Relaxed structures from a DFT study of gaseous MgBr; name: magnesium monobromide

They can include metastable forms and fragments. An ion may have rearranged or come apart. Learned potentials proposed many of the starting structures.

The neutral form of MgBr (1 Br and 1 Mg atoms, doublet), relaxed in ωB97X-D3(BJ):
2
pbc="F F F"
Mg -0.02 -0.412 -1.101
Br 0.02 0.412 1.101

The cation of MgBr (1 Br and 1 Mg atoms, charge +1, singlet), relaxed in ωB97X-D3(BJ):
2
pbc="F F F"
Mg -0.001 -0.387 -1.052
Br 0.001 0.387 1.052

The anion of MgBr (1 Br and 1 Mg atoms, charge -1, singlet), relaxed in ωB97X-D3(BJ):
2
pbc="F F F"
Mg 0.015 -0.413 -1.208
Br -0.015 0.413 1.208
